Relaxed point defects in La4LiCu3O4Se4 (P-42m)

Each is one defect in a periodic cell, named by the atoms that it adds and removes. Nearby atoms may have rearranged, and its site needn't be the most stable one. Unless it was free, the lattice is the bulk crystal's, which may come from another functional.

La in place of one Li atom (Cu12La17Li3O16Se16, charge +1, atomic moments summing to 0.5 μB), loosely relaxed in r2SCAN:
64
Lattice="-11.4965 0 0 0 -11.4965 0 -5.7483 -5.7483 8.8569" pbc="T T T"
O -11.492 -11.496 0.049
O -8.624 -11.507 0.024
O -2.865 -11.483 0.03
O -11.505 -8.626 0.029
O -8.637 -8.638 0.006
O -11.481 -2.868 0.022
O -2.853 -2.855 0.006
La -10.041 -10.045 1.218
La -4.338 -10.03 1.218
La -7.182 -7.182 1.205
La -1.46 -7.152 1.218
La -10.03 -4.331 1.212
La -4.309 -4.31 1.205
La -7.161 -1.463 1.213
La -1.444 -1.451 1.217
Se -4.341 -12.943 2.912
Se -7.156 -10.039 2.922
Se -10.046 -7.153 2.917
Se -4.363 -7.126 2.886
Se -7.13 -4.363 2.882
Se -12.947 -4.335 2.924
Se -9.816 -13.17 2.981
Se -13.186 -9.803 2.984
Cu -8.419 -8.414 4.322
Cu -3.081 -3.065 4.321
La -11.507 -11.485 4.44
Cu -8.41 -11.469 4.446
Li -5.749 -11.496 4.422
Cu -5.74 -8.576 4.431
Cu -11.475 -8.396 4.446
Li -11.493 -5.744 4.425
Cu -8.576 -5.747 4.423
Li -5.745 -5.746 4.419
Cu -2.915 -5.747 4.431
Cu -11.479 -3.083 4.419
Cu -5.751 -2.915 4.422
Cu -3.1 -11.543 4.465
Cu -3.082 -8.407 4.527
Cu -8.424 -3.078 4.506
Se -13.173 -13.186 5.87
Se -7.157 -12.953 5.918
Se -4.337 -10.043 5.922
Se -9.809 -9.809 5.867
Se -12.946 -7.154 5.925
Se -7.127 -7.129 5.948
Se -4.363 -4.361 5.945
Se -10.036 -4.34 5.923
La -12.954 -15.835 7.638
La -15.83 -12.961 7.639
La -10.041 -12.947 7.628
La -12.935 -10.054 7.634
La -7.154 -10.034 7.637
La -15.804 -7.183 7.644
La -10.027 -7.158 7.64
La -7.18 -15.808 7.655
O -11.503 -14.363 8.825
O -8.638 -14.349 8.845
O -14.364 -11.51 8.825
O -11.493 -11.495 8.804
O -8.625 -11.484 8.824
O -14.354 -8.634 8.835
O -11.478 -8.624 8.825
O -5.745 -11.492 8.852
O -11.496 -5.747 8.853

La in place of one Cu atom (Cu11La17Li4O16Se16, charge +2), loosely relaxed in r2SCAN:
64
Lattice="-11.4965 0 0 0 -11.4965 0 -5.7483 -5.7483 8.8569" pbc="T T T"
O -5.751 -11.497 0.003
O -8.625 -8.624 0.031
O -5.745 -8.63 0.005
O -0.004 -8.622 0.004
O -11.5 -5.748 0.018
O -8.626 -5.748 0.004
O -8.618 -0.007 0.006
La -10.099 -10.1 1.154
La -4.283 -10.063 1.229
La -1.476 -7.19 1.23
La -7.148 -7.149 1.153
La -10.058 -4.278 1.232
La -4.295 -4.298 1.217
La -7.185 -1.469 1.229
La -1.452 -1.456 1.217
Se -10.081 -12.958 2.92
Se -4.295 -12.955 2.922
Se -7.024 -10.222 2.898
Se -12.964 -10.08 2.921
Se -4.287 -7.165 2.919
Se -10.232 -7.027 2.892
Se -12.959 -4.29 2.928
Se -7.169 -4.287 2.921
Cu -5.71 -14.37 4.431
Li -11.591 -11.59 4.361
Cu -2.879 -11.539 4.429
Cu -11.765 -8.626 4.431
Cu -5.479 -8.604 4.444
Cu -2.875 -8.621 4.417
Cu -14.368 -5.711 4.436
Li -5.653 -5.657 4.361
Cu -11.537 -2.878 4.433
Cu -8.628 -2.871 4.417
Cu -2.879 -2.873 4.418
Cu -8.652 -11.763 4.455
Li -5.666 -11.583 4.481
La -8.623 -8.62 4.453
Li -11.579 -5.668 4.481
Cu -8.588 -5.473 4.468
Se -12.958 -12.959 5.917
Se -7.164 -12.962 5.924
Se -10.233 -10.242 5.946
Se -4.285 -10.084 5.923
Se -12.96 -7.168 5.925
Se -7.004 -7.009 5.949
Se -10.083 -4.287 5.924
Se -4.287 -4.288 5.918
La -12.948 -15.797 7.636
La -7.185 -15.779 7.629
La -15.792 -12.952 7.638
La -10.059 -12.971 7.627
La -12.966 -10.062 7.627
La -15.771 -7.189 7.628
La -7.142 -10.105 7.698
La -10.096 -7.151 7.703
O -11.496 -11.498 8.84
O -8.626 -11.502 8.848
O -11.5 -8.628 8.846
O -8.623 -8.624 8.814
O -5.749 -5.753 8.84
O -8.619 -5.748 8.848
O -8.627 -14.375 8.854
O -14.369 -8.623 8.856
O -5.744 -8.622 8.85

La in place of one Cu atom (Cu11La17Li4O16Se16, charge +1, atomic moments summing to 0.5 μB), relaxed in r2SCAN:
64
Lattice="-11.4965 0 0 0 -11.4965 0 -5.7483 -5.7483 8.8569" pbc="T T T"
O -0.012 -11.495 0.014
O -11.489 -8.595 0.049
O -8.622 -8.627 0.018
O -5.752 -8.629 0.015
O -8.616 -5.76 0.004
O -11.493 -5.744 0.022
O -2.866 -5.741 0.001
O -2.903 -11.465 0.075
O -2.901 -8.593 0.061
La -10.072 -10.119 1.169
La -7.146 -7.158 1.163
La -10.051 -4.287 1.223
La -4.297 -4.295 1.219
La -7.205 -1.515 1.153
La -1.457 -1.446 1.235
La -4.331 -10.064 1.269
La -1.459 -7.17 1.272
Se -7.224 -10.465 2.696
Se -10.128 -13.016 2.913
Se -4.309 -12.962 2.928
Se -12.94 -10.068 2.935
Se -4.254 -7.131 2.942
Se -12.962 -4.302 2.931
Se -7.178 -4.288 2.923
Se -10.141 -7.06 2.962
Cu -5.728 -14.366 4.433
Cu -2.881 -14.364 4.422
Cu -8.627 -11.787 4.357
Li -11.557 -11.578 4.372
Li -5.736 -11.514 4.43
Cu -2.872 -11.545 4.405
Cu -14.307 -8.615 4.417
Cu -11.618 -8.63 4.445
La -8.34 -8.645 4.433
Cu -5.416 -8.604 4.437
Li -5.733 -5.716 4.418
Cu -11.582 -2.876 4.431
Cu -8.624 -2.886 4.415
Cu -14.361 -5.695 4.462
Li -11.555 -5.669 4.481
Cu -8.64 -5.493 4.485
Se -7.176 -12.953 5.927
Se -12.962 -12.939 5.921
Se -10.155 -10.193 5.899
Se -4.253 -10.103 5.91
Se -12.939 -7.174 5.916
Se -4.306 -4.276 5.916
Se -10.119 -4.228 5.936
Se -7.206 -6.79 6.133
La -12.951 -15.805 7.623
La -15.793 -12.955 7.64
La -10.052 -12.959 7.637
La -12.95 -10.085 7.589
La -15.822 -7.187 7.587
La -7.207 -15.736 7.699
La -7.141 -10.096 7.698
La -10.064 -7.134 7.682
O -11.491 -11.504 8.843
O -14.393 -8.655 8.792
O -11.487 -8.653 8.801
O -8.619 -8.619 8.833
O -5.753 -8.622 8.845
O -14.402 -5.785 8.776
O -11.505 -5.755 8.827

Cu in place of one O atom (Cu13La16Li4O15Se16, charge +1), relaxed in r2SCAN:
64
Lattice="-11.4965 0 0 0 -11.4965 0 -5.7483 -5.7483 8.8569" pbc="T T T"
O -5.738 -11.494 0.005
O -2.822 -11.496 0.013
O -5.759 -8.617 0.007
O -2.908 -8.564 0.008
O -8.619 -5.759 0.008
O -5.753 -5.753 0.045
O -11.496 -5.733 0.005
O -2.877 -5.727 0.026
O -8.562 -2.907 0.011
O -5.725 -2.877 0.029
O -11.49 -2.815 0.002
O -2.869 -2.868 0.09
La -10.077 -10.07 1.146
La -4.289 -10.055 1.223
La -1.439 -7.166 1.244
La -10.058 -4.284 1.222
La -7.17 -1.436 1.248
La -7.211 -7.206 1.259
La -4.319 -4.317 1.284
La -1.559 -1.55 1.507
Se -10.084 -12.904 2.908
Se -12.907 -10.085 2.907
Se -7.188 -10.045 2.929
Se -10.059 -7.189 2.922
Se -4.332 -12.93 2.988
Se -4.284 -7.189 2.978
Se -12.934 -4.324 2.989
Se -7.199 -4.284 2.987
Cu -8.776 -8.766 4.325
Cu -11.482 -14.35 4.433
Cu -8.668 -14.294 4.403
Cu -14.346 -11.491 4.423
Li -11.486 -11.489 4.439
Cu -8.664 -11.469 4.395
Li -5.759 -11.457 4.418
Cu -14.303 -8.659 4.385
Cu -11.471 -8.667 4.38
Cu -5.694 -8.649 4.416
Li -11.466 -5.754 4.417
Cu -8.651 -5.721 4.418
Li -5.747 -5.749 4.448
Cu -5.749 -14.374 4.482
Cu -14.371 -5.757 4.482
Cu -2.93 -2.922 4.464
Se -7.237 -7.249 5.817
Se -12.941 -12.946 5.885
Se -7.199 -12.86 5.869
Se -10.073 -10.073 5.942
Se -4.272 -10.077 5.886
Se -12.86 -7.212 5.868
Se -10.076 -4.286 5.885
Se -4.313 -4.326 5.94
La -7.342 -15.535 7.441
La -15.532 -7.336 7.449
La -12.921 -15.8 7.631
La -15.798 -12.924 7.627
La -10.089 -12.89 7.644
La -12.887 -10.092 7.645
La -7.182 -10.021 7.671
La -10.019 -7.186 7.671
Cu -6.446 -6.446 8
O -5.78 -14.395 8.818
O -14.396 -5.781 8.82
O -14.389 -14.384 8.853

Cu in place of one O atom (Cu13La16Li4O15Se16, charge +3), loosely relaxed in r2SCAN:
64
Lattice="-11.4965 0 0 0 -11.4965 0 -5.7483 -5.7483 8.8569" pbc="T T T"
O -5.695 -11.488 0.004
O -5.728 -8.625 0.038
O -11.493 -5.694 0.008
O -8.627 -5.729 0.041
O -5.742 -5.74 0.021
O -2.855 -5.749 0.006
O -5.746 -2.858 0.003
O -2.844 -2.841 0.039
O -8.6 -8.598 0.056
La -4.265 -10.032 1.219
La -1.422 -7.192 1.242
La -10.043 -4.26 1.215
La -4.308 -4.31 1.233
La -7.194 -1.419 1.237
La -9.944 -9.943 1.343
La -7.154 -7.152 1.28
La -1.57 -1.567 1.681
Se -10.082 -12.894 2.927
Se -12.894 -10.082 2.926
Se -7.156 -10.056 2.945
Se -10.052 -7.153 2.945
Se -4.222 -7.182 2.929
Se -7.184 -4.22 2.924
Se -4.325 -12.925 2.998
Se -12.931 -4.323 3.003
Cu -8.804 -8.813 4.329
Cu -8.661 -14.318 4.409
Cu -8.641 -11.49 4.419
Li -5.743 -11.472 4.448
Cu -14.319 -8.665 4.413
Cu -5.58 -8.662 4.359
Cu -11.486 -8.64 4.406
Li -11.47 -5.745 4.448
Li -5.7 -5.697 4.353
Cu -8.66 -5.566 4.364
Cu -11.449 -14.36 4.465
Cu -5.745 -14.367 4.478
Li -11.485 -11.489 4.476
Cu -14.357 -11.446 4.457
Cu -14.371 -5.739 4.488
Cu -2.952 -2.953 4.471
Se -7.226 -7.22 5.577
Se -12.966 -12.964 5.884
Se -7.195 -12.896 5.891
Se -4.289 -10.057 5.931
Se -12.896 -7.202 5.89
Se -10.057 -4.287 5.932
Se -10.071 -10.07 5.961
Se -4.348 -4.343 5.962
La -15.601 -7.267 7.449
La -7.261 -15.61 7.451
La -10.089 -12.916 7.635
La -12.919 -10.094 7.635
La -7.215 -10.103 7.632
La -10.098 -7.216 7.632
La -12.923 -15.769 7.659
La -15.77 -12.927 7.664
Cu -7.084 -7.093 7.826
O -14.487 -17.227 8.846
O -17.231 -14.492 8.85
O -8.609 -14.371 8.822
O -14.372 -8.609 8.823
O -5.812 -8.28 8.83
O -8.268 -5.811 8.828

Cu in place of one O atom (Cu13La16Li4O15Se16, charge -1), relaxed in r2SCAN:
64
Lattice="-11.4965 0 0 0 -11.4965 0 -5.7483 -5.7483 8.8569" pbc="T T T"
O -5.771 -11.493 0
O -5.727 -8.584 0.01
O -8.624 -5.739 -0.001
O -8.617 -2.863 0.019
O -5.718 -2.908 0.02
O -2.879 -2.882 0.003
O -0.029 -2.897 0.022
Cu -8.473 -0.093 0.014
O -2.888 -0.001 0.002
La -4.337 -10.065 1.213
La -7.202 -7.196 1.226
La -1.445 -7.189 1.225
La -10.048 -4.291 1.225
La -4.293 -4.328 1.246
La -1.436 -1.432 1.227
La -10.146 -9.972 1.302
La -7.025 -1.638 1.518
Se -10.055 -12.905 2.892
Se -7.206 -10.091 2.874
Se -12.942 -10.035 2.932
Se -4.245 -12.929 2.979
Se -10.062 -7.212 2.965
Se -4.329 -7.195 2.971
Se -7.206 -4.366 2.995
Se -12.923 -4.319 2.963
Cu -11.429 -14.327 4.39
Cu -8.671 -14.31 4.378
Li -11.483 -11.489 4.398
Cu -8.624 -11.485 4.417
Li -5.744 -11.466 4.409
Cu -14.35 -11.444 4.414
Cu -8.563 -8.698 4.398
Cu -5.847 -8.662 4.397
Cu -14.338 -8.543 4.444
Li -11.503 -5.77 4.435
Cu -8.641 -5.811 4.431
Cu -2.881 -5.748 4.435
Cu -5.649 -2.936 4.428
Cu -11.584 -8.582 4.463
Li -5.745 -5.764 4.461
Cu -14.349 -2.957 4.468
Se -12.939 -12.901 5.874
Se -7.177 -12.945 5.852
Se -10.063 -10.047 5.888
Se -4.303 -10.047 5.875
Se -12.942 -7.162 5.944
Se -7.219 -7.195 5.928
Se -10.029 -4.314 5.88
Se -4.307 -4.332 5.938
La -12.811 -15.645 7.436
La -15.929 -7.298 7.472
La -7.19 -15.814 7.623
La -15.795 -12.937 7.62
La -10.05 -12.924 7.609
La -7.197 -10.06 7.622
La -12.948 -10.029 7.648
La -10.09 -7.178 7.651
O -14.376 -14.351 8.836
O -8.63 -14.363 8.842
O -5.778 -14.34 8.812
O -5.753 -11.494 8.849
O -5.763 -5.742 8.847
O -11.492 -11.493 8.853
O -8.621 -11.502 8.851

Cu in place of one O atom (Cu13La16Li4O15Se16, charge +2, atomic moments summing to 0.5 μB), relaxed in r2SCAN:
64
Lattice="-11.4965 0 0 0 -11.4965 0 -5.7483 -5.7483 8.8569" pbc="T T T"
O -5.703 -11.492 0.002
O -8.61 -8.606 0.028
O -5.733 -8.62 0.026
O -11.495 -5.701 0.005
O -8.622 -5.734 0.027
O -5.749 -5.749 0.027
O -2.869 -5.741 0.015
O -5.737 -2.868 0.017
O -2.868 -2.868 0.09
La -4.263 -10.052 1.212
La -1.43 -7.173 1.242
La -10.057 -4.259 1.21
La -7.174 -1.426 1.245
La -9.984 -9.981 1.269
La -7.177 -7.172 1.276
La -4.319 -4.318 1.268
La -1.572 -1.567 1.612
Se -10.081 -12.897 2.917
Se -12.897 -10.082 2.912
Se -7.165 -10.056 2.937
Se -10.058 -7.161 2.933
Se -4.248 -7.18 2.945
Se -7.184 -4.246 2.945
Se -4.324 -12.92 2.999
Se -12.924 -4.32 3.006
Cu -8.83 -8.831 4.302
Cu -8.666 -14.318 4.41
Cu -8.645 -11.489 4.414
Li -5.749 -11.463 4.445
Cu -14.353 -11.448 4.447
Cu -14.321 -8.664 4.4
Cu -5.602 -8.661 4.373
Cu -11.486 -8.645 4.394
Li -11.466 -5.749 4.447
Li -5.726 -5.726 4.394
Cu -8.66 -5.603 4.378
Cu -11.449 -14.354 4.462
Cu -5.743 -14.369 4.478
Li -11.488 -11.491 4.459
Cu -14.37 -5.747 4.485
Cu -2.95 -2.947 4.468
Se -7.264 -7.265 5.629
Se -12.956 -12.955 5.883
Se -7.195 -12.889 5.884
Se -4.28 -10.056 5.921
Se -12.888 -7.207 5.883
Se -10.056 -4.285 5.924
Se -4.332 -4.336 5.95
Se -10.082 -10.08 5.956
La -7.266 -15.586 7.466
La -15.58 -7.263 7.468
La -12.913 -15.779 7.647
La -15.78 -12.916 7.646
La -10.078 -12.909 7.634
La -12.906 -10.08 7.638
La -7.209 -10.052 7.653
La -10.048 -7.212 7.656
Cu -6.838 -6.844 7.852
O -8.621 -14.351 8.844
O -5.742 -14.434 8.845
O -14.351 -8.618 8.848
O -5.807 -8.419 8.827
O -8.417 -5.809 8.832
O -14.432 -5.742 8.844

Cu in place of one O atom (Cu13La16Li4O15Se16, charge -2, atomic moments summing to 0.6 μB), relaxed in r2SCAN:
64
Lattice="-11.4965 0 0 0 -11.4965 0 -5.7483 -5.7483 8.8569" pbc="T T T"
O -5.754 -5.751 0.007
O -2.903 -5.727 0.004
O -8.568 -2.942 0.029
O -5.713 -2.902 0.01
O -2.86 -11.488 0.126
O -11.458 -2.939 0.113
O -2.893 -2.912 0.112
La -4.301 -10.063 1.233
La -10.08 -10.039 1.162
La -7.232 -7.236 1.214
La -1.454 -7.18 1.205
La -7.176 -1.455 1.217
La -10.056 -4.337 1.266
La -4.348 -4.348 1.282
La -1.585 -1.617 1.538
Se -7.21 -10.251 2.78
Se -10.26 -7.206 2.812
Se -10.116 -12.919 2.887
Se -12.927 -10.102 2.914
Se -4.355 -12.922 2.99
Se -4.265 -7.235 3.013
Se -12.955 -4.368 3.027
Se -7.244 -4.243 3.075
Cu -6.415 -8.119 3.962
Cu -8.099 -6.414 3.973
Cu -8.75 -8.747 4.21
Cu -8.679 -11.488 4.346
Cu -11.457 -14.369 4.431
Cu -14.364 -11.482 4.43
Li -11.467 -11.473 4.42
Li -5.754 -11.376 4.416
Cu -14.246 -8.678 4.425
Cu -11.492 -8.676 4.368
Li -11.43 -5.786 4.444
Cu -5.705 -14.362 4.494
Cu -2.931 -14.388 4.465
Cu -8.753 -14.218 4.457
Cu -14.373 -5.816 4.508
Li -5.745 -5.764 4.512
Se -12.914 -12.927 5.869
Se -7.184 -12.826 5.87
Se -4.257 -10.066 5.899
Se -10.019 -10.029 5.89
Se -12.861 -7.221 5.921
Se -10.098 -4.291 5.911
Se -4.28 -4.306 5.948
Se -7.017 -7.014 6.405
La -7.335 -15.532 7.371
La -15.63 -7.334 7.522
La -12.917 -15.83 7.613
La -15.818 -12.913 7.599
La -10.092 -12.913 7.615
La -12.918 -10.08 7.63
La -7.157 -9.995 7.68
La -9.962 -7.168 7.69
Cu -6.126 -6 8.528
O -14.391 -14.389 8.772
O -11.497 -14.381 8.845
O -8.676 -14.32 8.835
O -5.803 -14.33 8.768
O -14.38 -11.506 8.848
O -5.763 -11.488 8.834
O -14.353 -5.807 8.791
O -11.466 -5.769 8.832

Cu in place of one Se atom (Cu13La16Li4O16Se15, charge -1), loosely relaxed in r2SCAN:
64
Lattice="-11.4965 0 0 0 -11.4965 0 -5.7483 -5.7483 8.8569" pbc="T T T"
O -11.484 -11.499 0.032
O -8.628 -11.482 0.041
O -5.766 -11.484 0.032
O -2.878 -11.496 0.014
O -11.475 -8.637 0.032
O -8.623 -8.626 0.024
O -5.766 -8.641 0.036
O -2.862 -8.649 0.027
La -7.191 -7.168 1.21
La -1.428 -7.187 1.219
La -10.057 -4.306 1.155
La -4.303 -4.311 1.174
La -1.449 -1.465 1.187
La -7.2 -1.445 1.221
La -4.305 -10.053 1.252
La -10.052 -10.046 1.298
Se -10.082 -7.024 2.815
Se -10.041 -13.011 2.928
Se -4.31 -12.914 2.912
Se -4.325 -7.189 2.921
Se -12.969 -4.295 2.912
Se -7.144 -4.306 2.909
Se -12.892 -10.034 3.009
Se -7.372 -10.034 3.158
Li -5.8 -11.516 4.43
Cu -2.868 -11.512 4.41
Cu -14.329 -8.589 4.402
Cu -5.741 -8.626 4.397
Li -11.507 -5.729 4.408
Cu -8.623 -5.678 4.404
Li -5.734 -5.744 4.411
Cu -2.897 -5.742 4.381
Cu -11.537 -2.888 4.403
Cu -8.578 -2.934 4.409
Cu -5.638 -2.922 4.381
Cu -2.903 -2.87 4.405
Li -11.425 -11.537 4.456
Cu -8.909 -8.299 4.56
Cu -8.788 -11.844 4.802
Cu -11.357 -8.518 4.751
Cu -9.928 -10.093 5.782
Se -7.038 -13.11 5.932
Se -12.945 -12.956 5.886
Se -4.296 -10.054 5.866
Se -13.011 -7.1 5.907
Se -7.177 -7.146 5.888
Se -10.073 -4.298 5.898
Se -4.28 -4.336 5.911
La -7.208 -10.106 7.535
La -12.945 -15.805 7.65
La -15.793 -12.956 7.627
La -10.031 -12.958 7.611
La -12.908 -10.042 7.561
La -15.801 -7.174 7.629
La -10.072 -7.17 7.594
La -7.171 -15.818 7.653
O -14.343 -11.481 8.789
O -11.484 -11.488 8.804
O -8.607 -11.51 8.843
O -5.758 -11.495 8.792
O -14.352 -8.613 8.812
O -11.494 -8.621 8.815
O -8.634 -8.645 8.773
O -5.764 -8.63 8.796

Cu in place of one Se atom (Cu13La16Li4O16Se15, charge -3), loosely relaxed in r2SCAN:
64
Lattice="-11.4965 0 0 0 -11.4965 0 -5.7483 -5.7483 8.8569" pbc="T T T"
O -11.472 -8.63 0.008
O -8.619 -8.622 0
O -2.852 -2.856 0.013
O -5.773 -5.779 0.113
O -2.816 -5.79 0.106
O -5.78 -2.826 0.1
La -4.307 -10.062 1.169
La -1.405 -7.214 1.248
La -10.059 -4.293 1.176
La -4.293 -4.309 1.175
La -7.214 -1.393 1.247
La -1.436 -1.44 1.194
La -10.05 -10.064 1.265
La -7.192 -7.208 1.26
Se -10.068 -12.998 2.861
Se -4.272 -12.915 2.923
Se -13.007 -10.074 2.86
Se -7.045 -10.023 2.881
Se -9.991 -7.067 2.887
Se -12.906 -4.274 2.931
Se -4.271 -7.165 2.966
Se -7.17 -4.262 2.957
Cu -9.353 -9.22 4.103
Cu -14.342 -14.332 4.425
Cu -11.466 -14.347 4.428
Cu -8.701 -14.279 4.427
Cu -14.343 -11.486 4.429
Li -5.752 -11.488 4.406
Li -11.28 -11.281 4.391
Cu -14.305 -8.71 4.423
Cu -5.701 -8.605 4.429
Li -11.475 -5.776 4.41
Cu -8.59 -5.696 4.428
Li -5.744 -5.738 4.423
Cu -2.889 -5.612 4.375
Cu -5.639 -2.872 4.381
Cu -8.688 -11.474 4.793
Cu -11.608 -8.762 4.911
Se -7.089 -13.033 5.879
Se -12.871 -12.883 5.867
Se -4.299 -10.076 5.909
Se -7.184 -7.192 5.854
Se -13.067 -7.061 5.879
Se -10.054 -4.299 5.903
Se -4.296 -4.278 5.911
Cu -10.087 -10.106 6.186
La -12.931 -15.788 7.619
La -7.182 -15.808 7.617
La -15.787 -12.936 7.632
La -10.028 -12.853 7.626
La -7.269 -10.102 7.575
La -12.86 -10.049 7.63
La -10.087 -7.287 7.559
La -15.805 -7.193 7.616
O -11.493 -14.37 8.819
O -8.597 -14.37 8.835
O -14.363 -11.503 8.835
O -5.748 -11.504 8.82
O -14.364 -8.593 8.835
O -5.759 -8.627 8.791
O -11.504 -5.762 8.793
O -8.623 -5.768 8.782
O -5.742 -5.743 8.844
O -14.375 -17.222 8.853

Cu in place of one Se atom (Cu13La16Li4O16Se15, charge -2, atomic moments summing to 0.5 μB), loosely relaxed in r2SCAN:
64
Lattice="-11.4965 0 0 0 -11.4965 0 -5.7483 -5.7483 8.8569" pbc="T T T"
O -8.63 -11.477 0.001
O -11.481 -8.63 0.01
O -8.621 -8.618 0.005
O -5.755 -2.849 0.045
O -5.75 -5.763 0.059
O -2.833 -5.77 0.072
La -10.056 -10.058 1.25
La -4.309 -10.058 1.189
La -7.188 -7.189 1.246
La -1.414 -7.2 1.247
La -10.048 -4.295 1.179
La -4.303 -4.309 1.204
La -7.203 -1.416 1.226
La -1.444 -1.447 1.185
Se -10.03 -12.944 2.922
Se -4.289 -12.914 2.922
Se -12.978 -10.058 2.893
Se -10.022 -7.067 2.884
Se -12.919 -4.265 2.931
Se -7.165 -4.274 2.947
Se -7.16 -10.04 2.964
Se -4.285 -7.171 2.957
Cu -9.199 -9.101 4.156
Cu -14.358 -14.334 4.425
Cu -11.466 -14.34 4.413
Cu -8.648 -14.326 4.425
Cu -14.35 -11.492 4.421
Li -5.76 -11.505 4.424
Li -11.344 -11.323 4.415
Cu -14.312 -8.675 4.416
Cu -5.71 -8.607 4.422
Li -11.486 -5.754 4.41
Cu -8.601 -5.7 4.425
Li -5.748 -5.745 4.431
Cu -2.886 -5.647 4.383
Cu -5.66 -2.882 4.392
Cu -8.706 -11.528 4.769
Cu -11.537 -8.724 4.826
Se -7.075 -13.045 5.905
Se -12.886 -12.895 5.87
Se -4.295 -10.066 5.894
Se -7.203 -7.199 5.854
Se -13.044 -7.078 5.884
Se -10.059 -4.29 5.898
Se -4.29 -4.289 5.909
Cu -10.072 -10.124 6.102
La -12.936 -15.792 7.629
La -7.184 -15.814 7.617
La -15.791 -12.937 7.631
La -10.019 -12.898 7.625
La -7.227 -10.106 7.569
La -12.881 -10.04 7.617
La -15.811 -7.187 7.615
La -10.085 -7.24 7.569
O -11.502 -14.374 8.849
O -14.354 -11.494 8.828
O -5.745 -11.497 8.827
O -14.364 -8.594 8.832
O -8.621 -8.63 8.83
O -5.757 -8.623 8.813
O -11.506 -5.754 8.821
O -8.632 -5.765 8.808
O -5.746 -17.24 8.854
O -8.601 -14.381 8.854

Cu in place of one Se atom (Cu13La16Li4O16Se15, charge -4, atomic moments summing to 0.5 μB), loosely relaxed in r2SCAN:
64
Lattice="-11.4965 0 0 0 -11.4965 0 -5.7483 -5.7483 8.8569" pbc="T T T"
O -11.474 -11.479 0.001
O -8.628 -11.466 0.004
O -11.462 -8.634 0.017
O -8.619 -8.628 0.003
O -2.836 -2.842 0.043
O -5.78 -5.791 0.119
O -2.81 -5.789 0.102
O -5.78 -2.817 0.096
La -4.298 -10.061 1.138
La -10.056 -4.298 1.146
La -4.299 -4.303 1.141
La -1.398 -7.212 1.235
La -7.204 -1.396 1.23
La -1.425 -1.424 1.199
La -10.039 -10.052 1.304
La -7.198 -7.21 1.261
Se -10.093 -13.015 2.831
Se -13.02 -10.095 2.838
Se -4.283 -12.912 2.917
Se -7.024 -10.002 2.856
Se -9.969 -7.058 2.874
Se -12.905 -4.288 2.92
Se -4.258 -7.165 2.96
Se -7.17 -4.251 2.957
Cu -9.322 -9.17 4.226
Cu -11.469 -14.352 4.42
Cu -8.715 -14.244 4.425
Cu -14.345 -11.489 4.424
Li -5.773 -11.477 4.4
Cu -14.287 -8.725 4.424
Cu -5.704 -8.597 4.427
Li -11.464 -5.795 4.403
Cu -8.577 -5.703 4.429
Li -5.724 -5.72 4.407
Cu -2.89 -5.613 4.375
Cu -5.645 -2.869 4.381
Cu -2.88 -2.871 4.397
Li -11.32 -11.327 4.458
Cu -8.739 -11.491 4.872
Cu -11.629 -8.805 4.97
Se -12.942 -12.959 5.859
Se -7.079 -13.032 5.882
Se -4.302 -10.075 5.9
Se -13.067 -7.052 5.878
Se -7.126 -7.138 5.862
Se -10.047 -4.301 5.89
Se -4.304 -4.282 5.918
Cu -10.1 -10.108 6.229
La -7.299 -10.069 7.543
La -10.06 -7.312 7.537
La -12.928 -15.793 7.617
La -7.177 -15.809 7.623
La -15.79 -12.933 7.638
La -10.043 -12.835 7.604
La -12.838 -10.059 7.623
La -15.804 -7.184 7.616
O -11.499 -14.368 8.806
O -8.587 -14.362 8.824
O -14.36 -11.512 8.823
O -5.752 -11.503 8.807
O -14.364 -8.588 8.828
O -5.757 -8.618 8.781
O -11.501 -5.758 8.788
O -8.611 -5.767 8.774

Cu in place of one La atom (Cu13La15Li4O16Se16, charge -2), loosely relaxed in r2SCAN:
64
Lattice="-11.4965 0 0 0 -11.4965 0 -5.7483 -5.7483 8.8569" pbc="T T T"
O -5.737 -11.498 0.035
O -2.89 -11.498 0.038
O -5.729 -8.623 0.04
O -2.889 -8.623 0.031
O -11.493 -5.734 0.037
O -8.62 -5.732 0.041
O -11.497 -2.894 0.041
O -8.62 -2.891 0.035
Cu -10.072 -10.07 0.068
O -2.867 -5.751 0.053
O -5.747 -5.744 0.052
O -5.748 -2.874 0.052
O -2.868 -2.873 0.05
La -7.252 -7.257 1.249
La -1.368 -7.26 1.241
La -7.258 -1.372 1.243
La -1.381 -1.379 1.248
La -4.309 -10.055 1.273
La -10.054 -4.305 1.278
La -4.303 -4.305 1.283
Se -10.039 -12.951 2.961
Se -4.313 -12.922 2.986
Se -12.951 -10.033 2.963
Se -7.155 -10.046 2.974
Se -10.051 -7.155 2.968
Se -4.311 -7.174 2.974
Se -12.927 -4.305 2.986
Se -7.179 -4.308 2.982
Cu -11.445 -14.359 4.439
Cu -14.338 -14.33 4.431
Cu -8.605 -11.469 4.434
Cu -14.356 -11.446 4.437
Li -11.445 -11.447 4.368
Cu -5.725 -8.655 4.44
Cu -2.911 -8.666 4.417
Cu -11.462 -8.608 4.439
Cu -8.65 -8.643 4.401
Cu -14.351 -5.774 4.444
Li -5.759 -5.762 4.448
Cu -8.655 -5.738 4.438
Cu -8.671 -2.905 4.423
Cu -5.761 -14.357 4.457
Li -5.751 -11.481 4.455
Li -11.482 -5.754 4.451
Se -12.901 -12.902 5.89
Se -7.219 -12.932 5.905
Se -10.05 -10.056 5.935
Se -12.926 -7.219 5.906
Se -7.205 -7.209 5.9
Se -4.289 -4.303 5.886
Se -4.313 -10.064 5.964
Se -10.068 -4.322 5.962
La -7.193 -15.809 7.643
La -15.799 -7.203 7.644
La -12.935 -15.802 7.651
La -15.798 -12.937 7.65
La -10.059 -12.933 7.686
La -12.931 -10.062 7.68
La -7.187 -10.062 7.679
La -10.053 -7.197 7.687
O -5.816 -5.823 8.748
O -14.307 -14.308 8.757
O -5.798 -14.325 8.755
O -14.321 -5.802 8.757
